Relaxed crystal structures

Ag2InGaTe4 (I-4), relaxed in HSEsol:
{"group": "I-4", "cell": {"a": 6.358, "c": 12.362}, "sites": [["Ag", "2a", 0, 0, 0], ["Ag", "2c", 0, 0.5, 0.25], ["In", "2b", 0, 0, 0.5], ["Ga", "2d", 0, 0.5, 0.75], ["Te", "8g", 0.2378, 0.2578, 0.8699]]}

InGa3Te4 (P63mc), relaxed in r2SCAN:
{"group": "P6_3mc", "cell": {"a": 4.151, "c": 35.599}, "sites": [["In", "2a", 0, 0, 0], ["Ga", "2a", 0, 0, 0.0734], ["Ga", "2b", "1/3", "2/3", 0.2493], ["Ga", "2b", "1/3", "2/3", 0.3178], ["Te", "2a", 0, 0, 0.2148], ["Te", "2a", 0, 0, 0.3522], ["Te", "2b", "1/3", "2/3", 0.4587], ["Te", "2b", "1/3", "2/3", 0.6082]]}

InGa3Te4 (I422), relaxed in r2SCAN:
{"group": "I422", "cell": {"a": 8.398, "c": 6.754}, "sites": [["In", "2a", 0, 0, 0], ["Ga", "2b", 0, 0, 0.5], ["Ga", "4c", 0, 0.5, 0], ["Te", "8j", 0.172, 0.672, 0.25]]}

MgInGaTe4 (I-4), relaxed in r2SCAN:
{"group": "I-4", "cell": {"a": 6.147, "c": 12.633}, "sites": [["In", "2a", 0, 0, 0], ["Mg", "2c", 0, 0.5, 0.25], ["Ga", "2b", 0, 0, 0.5], ["Te", "8g", 0.2156, 0.2582, 0.6308]]}
